Relaxed structures: amorphous B75Si25 at 2.350 g/cm³

A learned potential made each cell by melting and quenching, and DFT then relaxed it at 0 K.

A cell of the glass, at a fixed density (B74Si25), relaxed in r2SCAN+rVV10:
99
Lattice="10.2005 0 0 0 10.2005 0 0 0 10.2005" pbc="T T T"
B 8.469 2.935 0.117
B 5.32 6.54 0.066
B 0.053 9.282 0.281
B 2.036 2.845 0.367
B 3.115 1.164 0.647
B 3.873 2.703 0.692
B 7.522 8.145 0.735
B 5.758 8.075 0.842
Si 2.132 8.374 0.759
Si 3.973 5.429 0.892
B 6.817 6.523 1.043
B 1.257 0.003 1.052
B 8.736 9.116 1.418
B 7.299 3.285 1.461
B 8.623 2.239 1.668
B 6.985 1.515 1.779
Si 0.998 3.737 1.813
B 2.781 10.128 1.916
B 9.992 9.832 2.067
B 8.442 0.507 2.198
B 2.25 7.057 2.318
Si 4.553 8.828 2.28
Si 4.23 2.11 2.509
Si 7.013 5.041 2.461
B 1.629 5.413 2.664
B 3.347 5.696 2.682
B 1.182 0.387 2.766
B 9.652 3.096 2.759
Si 9.273 7.827 2.925
B 9.679 1.362 2.998
B 7.084 0.295 3.146
B 0.786 6.863 3.17
B 3.747 7.304 3.213
B 5.886 1.457 3.309
B 0.905 2.123 3.33
B 5.615 9.892 3.617
B 2.276 9.675 3.705
B 2.221 7.981 3.995
B 6.91 8.937 4.011
Si 2.665 2.714 4.1
B 4.324 5.866 4.096
Si 9.216 4.417 4.217
B 2.696 4.822 4.186
B 5.898 5.184 4.163
B 0.745 5.456 4.164
B 7.839 7.579 4.294
B 7.529 5.756 4.501
B 0.878 7.002 4.914
B 3.874 7.403 4.924
Si 6.379 2.443 5.123
Si 3.086 0.567 5.195
Si 10.183 1.585 5.157
Si 5.192 8.942 5.386
B 1.738 5.558 5.577
B 3.464 5.858 5.646
B 6.39 4.847 5.74
B 2.361 7.22 5.728
B 8.25 1.849 5.831
Si 9.354 7.518 5.842
B 9.323 3.259 5.897
Si 0.978 3.993 6.554
Si 8.081 0.06 6.717
Si 1.214 0.233 6.662
Si 5.031 1.067 6.66
Si 8.133 5.67 6.812
B 6.251 9.509 6.964
Si 4.709 5.269 7.119
B 9.755 9.155 7.235
B 8.367 2.585 7.438
B 9.317 4.11 7.409
Si 1.918 8.124 7.372
B 2.161 2.918 7.729
B 0.115 7.682 7.938
B 3.797 1.921 8.114
B 1.913 1.275 8.193
B 3.61 3.851 8.242
B 6.418 8.294 8.2
B 7.388 6.748 8.338
B 5.618 6.592 8.473
B 7.742 2.187 8.905
B 9.468 2.925 8.908
B 0.97 2.479 9.049
Si 0.016 4.941 8.969
B 9.535 8.737 9.014
B 1.899 4.009 9.065
B 9.367 6.899 9.059
Si 3.334 8.789 9.051
B 3.156 0.568 9.178
B 7.916 8.243 9.194
B 4.686 3.121 9.401
B 5.124 8.035 9.368
B 6.714 5.701 9.599
Si 6.595 3.728 9.68
B 4.536 1.461 9.777
B 6.501 9.08 9.808
B 1.615 1.143 9.927
B 3.284 4.057 9.995
B 8.051 6.716 10.049
Si 6.461 0.849 10.057

A cell of the glass, at a fixed density (B76Si25), relaxed in r2SCAN+rVV10:
101
Lattice="10.2493 0 0 0 10.2493 0 0 0 10.2493" pbc="T T T"
B 1.323 1.048 0.022
Si 4.475 0.364 0.218
B 2.275 4.259 0.171
Si 0.422 5.575 0.186
Si 3.785 7.664 0.497
Si 7.661 7.982 0.506
B 10.033 10.226 0.519
B 1.716 2.586 0.707
Si 4.941 2.603 0.679
B 7.17 4.77 0.832
B 0.623 8.493 0.878
B 8.385 3.425 1.008
B 1.521 9.916 1.016
B 9 5.03 1.153
Si 2.57 5.95 1.43
B 7.781 6.284 1.525
B 6.725 3.069 1.619
B 3.021 3.349 1.596
B 3.887 9.229 1.768
Si 8.871 0.567 2.199
Si 6.933 9.478 2.202
B 6.462 5.634 2.407
B 8.209 2.462 2.514
B 9.219 6.071 2.519
Si 0.576 7.287 2.499
B 5.057 10.223 2.531
Si 0.951 2.944 2.595
B 9.392 3.939 2.591
B 2.179 9.735 2.567
B 4.193 3.822 2.908
B 5.914 4.081 2.884
B 4.884 5.569 2.932
B 3.225 5.405 3.205
B 7.76 6.427 3.326
B 6.788 2.709 3.423
B 2.643 3.835 3.352
B 3.666 9.531 3.35
B 7.069 4.887 4.045
B 8.852 5.143 3.981
B 0.767 8.989 4.046
B 9.274 9.384 4.001
B 10.066 0.481 4.131
B 1.165 1.434 4.067
B 8.355 3.499 4.061
Si 7.599 8.274 4.124
Si 5.37 1.291 4.162
B 4.158 6.357 4.291
B 2.171 10.057 4.295
B 3.691 2.768 4.472
B 1.108 7.314 4.533
B 1.831 2.97 4.581
B 2.555 6.364 4.637
Si 3.533 8.313 4.938
B 2.56 1.482 5.111
Si 5.758 5.658 5.377
Si 10.108 5.955 5.411
B 1.599 8.764 5.535
B 1.035 3.993 5.841
B 5.831 0.117 5.929
Si 9.28 3.116 5.879
B 6.666 8.708 5.883
Si 4.454 3.836 6.018
B 1.949 5.421 6.001
Si 9.231 0.738 6.109
B 4.822 8.743 6.333
B 5.91 7.273 6.564
B 7.413 10.227 6.574
Si 3.006 1.343 7.148
B 2.564 4.301 7.152
B 1.09 8.932 7.221
B 4.648 0.117 7.259
Si 8.942 6.718 7.332
B 7.292 7.876 7.448
B 0.079 0.03 7.638
B 6.255 0.742 7.572
B 4.477 7.334 7.57
Si 5.883 2.844 7.724
Si 2.779 6.293 7.728
B 3.647 3.139 7.819
Si 8.307 4.265 7.814
B 4.062 8.97 7.987
B 5.975 6.866 8.297
B 10.058 8.086 8.344
B 7.429 9.678 8.33
B 1.611 0.595 8.443
B 1.542 7.743 8.405
B 2.476 9.163 8.501
B 3.065 4.442 8.856
B 5.504 9.781 8.893
B 9.074 9.797 9.024
B 10.125 0.957 9.089
B 4.942 7.96 9.129
B 6.643 8.308 9.091
B 4.651 3.667 9.194
Si 6.217 5.021 9.197
Si 9.339 2.837 9.448
B 0.563 7.443 9.795
B 2.556 10.224 9.813
B 0.821 3.66 9.941
B 9.448 8.5 10.05
B 2.064 8.423 10.064

A cell of the glass, at a fixed density (B74Si25), relaxed in r2SCAN+rVV10:
99
Lattice="10.2005 0 0 0 10.2005 0 0 0 10.2005" pbc="T T T"
B 1.722 0.258 0.229
B 0.57 7.593 0.176
Si 4.122 2.558 0.269
Si 8.97 0.715 0.843
B 5.894 1.19 0.825
Si 1.997 6.32 0.793
Si 4.41 8.486 0.778
Si 1.107 4.236 1.216
Si 6.883 7.454 1.271
B 6.051 9.587 1.253
Si 9.315 7.82 1.494
B 7.807 9.311 1.509
Si 5.327 4.898 2.014
Si 2.006 0.369 2.263
B 3.885 3.077 2.261
B 5.564 0.637 2.361
B 9.899 4.844 2.521
B 3.618 7.949 2.556
B 2.217 7 2.811
B 2.39 3.551 2.869
B 9.279 6.429 2.943
B 6.736 9.635 2.936
B 6.348 6.702 2.996
B 0.836 6.078 3.064
B 4.585 1.69 3.221
Si 9.429 1.661 3.25
B 2.884 1.924 3.204
B 8.417 4.839 3.276
B 3.773 6.277 3.277
B 2.34 8.845 3.272
Si 7.112 1.394 3.44
B 1.03 4.295 3.416
B 3.84 4.568 3.357
B 6.767 4.996 3.38
B 4.902 7.485 3.644
B 9.692 3.641 3.829
B 2.283 5.482 3.942
B 6.41 8.163 3.924
B 7.703 6.374 3.955
B 1.189 9.386 4.259
B 10.045 0.16 4.684
B 5.487 2.235 4.686
Si 5.385 4.27 4.682
B 3.778 1.503 4.787
B 7.094 9.644 4.835
B 10.092 8.603 4.914
Si 3.273 9.737 5.174
B 6.73 1.229 5.414
B 8.687 9.429 5.45
Si 5.116 8.276 5.595
Si 9.329 4.091 5.802
Si 2.016 6.124 5.855
Si 8.108 6.131 5.932
B 5.073 1.297 6.087
B 9.17 7.833 6.13
B 0.758 7.726 6.183
B 5.99 10.053 6.242
B 5.271 5.113 6.52
B 9.549 0.509 6.569
Si 8.25 2.088 6.558
Si 3.411 2.509 6.56
B 3.706 5.915 6.912
B 2.565 9.811 7.041
B 5.133 6.872 7.062
B 8.663 9.221 7.231
B 1.018 0.456 7.334
B 4.051 4.202 7.444
B 6.595 5.805 7.401
B 9.978 8.063 7.585
B 1.287 8.84 7.596
B 5.276 0.556 7.677
B 2.463 1.248 7.785
Si 0.834 4.922 7.861
B 5.663 4.152 8.099
Si 6.525 2.254 8.168
Si 6.897 9.292 8.246
B 10.05 9.711 8.15
B 3.733 0.039 8.31
B 2.898 5.229 8.324
B 3.646 7.005 8.295
B 6.249 7.379 8.399
B 2.816 8.566 8.394
B 7.712 6.282 8.625
Si 9.69 6.618 8.865
B 1.316 1.463 9.108
B 4.137 4.211 9.231
B 6.934 4.886 9.196
Si 0.339 3.197 9.379
B 3.003 1.102 9.551
B 1.418 8.858 9.616
B 0.172 0.186 9.67
B 4.939 7.042 9.668
Si 8.194 3.367 9.767
B 3.613 5.911 9.762
B 3.104 9.54 9.84
B 6.535 6.464 9.855
B 7.08 0.014 10.181
B 7.23 1.737 10.153
B 5.302 5.251 10.173

A cell of the glass, at a fixed density (B76Si25), relaxed in r2SCAN+rVV10:
101
Lattice="10.2493 0 0 0 10.2493 0 0 0 10.2493" pbc="T T T"
B 4.485 0.596 0.01
Si 3.375 7.297 0.31
B 6.993 4.863 0.446
Si 9.163 2.266 0.536
B 3.789 5.276 0.458
B 8.279 9.149 0.739
Si 6.492 8.088 0.808
Si 5.833 3.158 0.913
B 5.372 5.201 1.021
Si 9.877 6.044 0.982
B 9.766 8.146 1.137
B 8.294 0.573 1.341
Si 1.305 3.012 1.255
B 7.917 3.617 1.366
B 4.122 0.003 1.626
B 6.677 6.24 1.567
B 2.681 5.317 1.71
B 8.146 5.29 1.699
B 1.031 4.985 1.847
B 3.542 8.55 1.921
B 4.239 4.344 1.967
B 9.255 9.466 2.093
Si 0.662 0.667 2.179
B 5.281 9.005 2.184
Si 6.879 1.513 2.428
B 2.576 9.962 2.519
Si 3.147 2.82 2.827
B 5.341 0.348 2.917
B 9.878 8.033 3.026
B 3.702 0.94 3.123
B 8.168 4.255 3.142
Si 5.229 5.886 3.091
B 7.33 5.84 3.18
B 1.874 5.536 3.268
B 4.502 7.876 3.324
B 0.763 4.248 3.358
B 2.811 8.508 3.541
B 8.653 9.172 3.728
B 7.251 2.886 3.762
Si 1.292 7.315 4.048
B 5.644 9.158 4.001
B 2.378 4.134 4.11
B 6.57 4.481 4.131
B 9.58 4.03 4.201
Si 9.847 0.555 4.295
Si 8.306 7.192 4.298
B 2.882 10.114 4.322
B 4.598 0.292 4.541
B 7.221 8.849 4.616
B 4.046 8.799 4.799
Si 8.739 2.383 5.215
B 6.445 3.054 5.154
Si 1.448 0.423 5.703
B 9.682 4.303 5.869
B 6.368 4.608 5.937
Si 2.655 3.982 6.017
B 0.933 7.453 6.086
B 8.045 8.008 6.226
Si 5.041 1.32 6.283
Si 4.487 5.531 6.269
Si 8.106 5.572 6.424
Si 3.89 7.778 6.564
B 1.673 2.185 6.799
B 6.387 2.963 6.839
B 0.781 3.827 6.797
B 9.709 8.108 6.763
B 1.015 9.057 6.896
B 3.484 2.444 7.173
B 2.079 7.688 7.435
Si 8.121 2.173 7.476
B 0.521 6.622 7.475
B 6.903 8.746 7.483
B 5.646 4.465 7.591
B 5.728 10.168 7.627
B 3.966 4.169 7.824
B 7.851 7.142 7.914
B 5.19 8.478 7.862
B 5.15 2.841 8.015
B 10.1 9.041 8.225
B 7.281 0.11 8.27
B 0.787 2.807 8.286
B 2.299 1.893 8.387
B 9.438 7.416 8.419
Si 1.37 4.823 8.503
B 1.521 8.908 8.633
Si 9.174 0.366 8.7
B 6.365 7.523 8.74
B 9.544 2.276 8.833
Si 6.812 5.51 8.79
Si 2.733 0.111 8.97
B 3.637 2.834 9.012
B 4.697 9.68 8.999
B 0.306 6.363 9.219
B 5.979 0.616 9.328
B 3.159 4.464 9.336
B 1.816 7.35 9.279
B 5 8.024 9.54
B 5.131 2.142 9.641
B 1.979 3.137 9.598
B 0.244 8.076 9.716
B 7.515 0.035 10.041

A cell of the glass, at a fixed density (B74Si25), relaxed in r2SCAN+rVV10:
99
Lattice="10.2005 0 0 0 10.2005 0 0 0 10.2005" pbc="T T T"
B 7.026 1.972 0.023
B 2.942 6.627 0.127
B 6.133 7.241 0.064
Si 1.811 2.403 0.163
B 8.046 3.243 0.151
B 9.331 4.33 0.449
B 3.775 4.96 0.423
B 1.924 5.27 0.407
B 5.666 1.255 0.745
B 7.172 0.313 0.762
B 7.032 6.082 0.838
B 4.51 6.891 0.852
Si 9.866 2.442 1.14
B 5.706 9.692 1.061
Si 9.102 0.226 1.299
B 2.548 3.92 1.275
B 8.7 5.751 1.336
Si 9.912 7.446 1.257
B 1.582 6.687 1.405
B 3.013 7.692 1.496
Si 5.315 5.397 1.984
Si 2.859 9.692 1.957
B 4.056 3.828 2.129
B 9.934 4.574 2.196
B 1.42 5.057 2.182
B 7.223 5.548 2.442
Si 5.047 2.063 2.481
B 4.243 7.188 2.558
B 9.576 9.014 2.624
B 4.932 9.201 2.575
B 2.406 6.823 2.91
B 2.507 3.934 3.039
B 9.7 2.873 3.057
B 4.059 0.451 3.311
Si 1.132 9.013 3.425
B 7.239 4.182 3.461
B 8.195 2.667 3.723
B 8.977 4.319 3.694
Si 1.431 2.394 3.803
B 6.432 2.678 3.823
B 2.312 0.492 3.937
B 5.076 7.864 3.891
Si 6.96 6.908 4.038
Si 4.077 4.858 4.077
B 3.624 6.807 4.169
Si 8.459 8.643 4.264
B 5.027 9.557 4.304
B 2.017 7.497 4.499
B 5.912 4.155 4.631
B 9.97 3.167 4.765
B 3.644 0.147 5.043
B 7.493 5.198 4.995
B 7.387 1.808 5.075
Si 6.767 10.109 5.129
B 9.484 4.854 5.247
B 3.888 8.333 5.242
B 2.2 9.334 5.211
Si 0.498 6.473 5.422
B 5.919 2.707 5.558
B 8.937 1.906 5.88
B 9.208 8.808 6.185
B 6.527 4.291 6.266
Si 4.257 1.667 6.351
B 9.673 3.507 6.397
B 8.229 4.608 6.497
B 7.534 2.866 6.616
B 9.364 0.398 6.726
Si 0.945 9.506 6.794
B 0.054 7.606 6.925
Si 4.626 7.691 7.082
B 6.413 9.921 7.135
B 8.012 9.369 7.41
Si 2.694 3.225 7.477
B 0.708 3.634 7.545
B 8.628 7.775 7.63
Si 5.517 5.429 7.651
B 5.271 0.791 7.931
Si 8.111 5.904 7.975
Si 7.163 1.722 8.188
B 0.173 0.804 8.313
B 1.094 8.031 8.286
B 5.426 9.236 8.335
B 8.684 0.404 8.377
B 10.011 6.92 8.469
Si 2.873 7.366 8.523
B 0.911 2.331 8.573
Si 4.372 3.813 9.047
Si 0.457 4.925 9.147
B 8.421 8.962 9.083
B 1.122 9.592 9.068
B 5.432 1.968 9.336
B 6.628 5.875 9.327
B 10.051 8.286 9.621
B 9.718 9.993 9.64
B 4.646 0.256 9.677
B 5.377 8.719 9.879
B 7.848 4.925 10.023
Si 2.654 0.309 10.059
B 7.023 8.826 10.112

A cell of the glass, at a fixed density (B76Si25), relaxed in r2SCAN+rVV10:
101
Lattice="10.2493 0 0 0 10.2493 0 0 0 10.2493" pbc="T T T"
B 1.326 9.377 0.081
B 5.005 6.517 0.222
B 7.507 4.632 0.334
Si 9.517 8.881 0.269
B 6.666 7.389 0.529
B 7.532 1.339 0.716
B 1.084 4.214 1.014
B 8.02 6.245 0.97
B 1.07 2.317 1.059
Si 3.152 3.249 1.122
B 6.317 5.707 1.158
Si 3.137 6.845 1.151
Si 2.827 10.241 1.302
B 8.27 10.129 1.473
Si 8.002 3.085 1.647
Si 6.48 9.082 1.652
B 2.374 5.105 1.847
B 10.066 3.223 1.885
B 2.327 1.731 2.217
B 0.607 1.814 2.709
B 0.563 4.823 2.684
Si 9.26 6.236 2.743
B 3.529 7.845 2.837
B 3.7 4.44 2.888
Si 5.535 5.43 2.973
Si 9.506 0.22 3.086
B 3.427 9.507 3.067
B 3.484 2.678 3.204
B 5.025 8.786 3.169
B 6.975 2.963 3.567
B 0.198 3.245 3.6
Si 0.161 8.28 3.604
B 2.421 5.384 3.695
B 4.804 7.131 3.755
Si 5.217 1.69 3.893
B 2.203 8.537 3.851
B 1.815 2.473 3.972
B 7.967 5.947 4.308
B 4.574 10.063 4.335
B 2.963 3.869 4.377
B 1.203 4.369 4.359
B 6.727 4.586 4.434
B 2.989 6.898 4.369
B 7.335 1.696 4.817
B 5.505 8.424 4.931
B 9.009 9.076 5.012
B 8.674 0.618 5.076
Si 9.258 2.867 5.138
B 2.869 9.873 5.095
Si 7.447 7.758 5.181
B 7.237 3.307 5.368
B 4.529 6.832 5.352
B 1.927 8.376 5.51
Si 1.747 1.259 5.587
B 8.17 4.804 5.682
B 0.182 8.523 5.89
B 3.54 4.013 5.967
Si 5.295 4.914 5.975
B 4.493 9.856 6.079
Si 0.27 4.861 6.185
B 3.142 7.242 6.249
B 10.1 1.25 6.261
B 6.46 2.056 6.395
B 9.312 9.967 6.485
B 4.66 8.111 6.588
B 3.097 8.87 6.744
B 5.098 1.023 6.997
B 2.287 4.191 7.035
B 7.228 7.084 7.141
B 9.745 2.749 7.185
B 7.75 5.446 7.286
Si 0.006 7.057 7.267
B 2.403 2.522 7.45
B 6.078 5.626 7.694
B 0.817 1.808 7.802
Si 2.929 6.01 7.767
B 5.662 7.476 7.831
B 6.58 1.08 7.865
Si 7.841 2.842 7.918
B 0.931 3.632 7.899
B 3.808 2.111 8.211
B 8.538 6.835 8.243
Si 8.04 9.802 8.17
Si 1.769 8.691 8.37
B 7.168 8.052 8.649
B 4.759 6.252 8.722
B 5.019 1.134 8.777
B 7.376 4.584 8.753
B 1.408 6.753 8.866
B 7.503 1.299 9.258
Si 0.457 4.962 9.484
B 5.444 7.916 9.477
B 8.716 5.552 9.599
Si 0.525 1.047 9.749
Si 5.553 4.565 9.702
B 4.629 2.725 9.855
B 8.348 7.296 9.891
B 8.803 0.508 10.018
Si 4.69 9.831 10.117
B 5.918 1.421 10.22
B 1.807 7.722 10.182
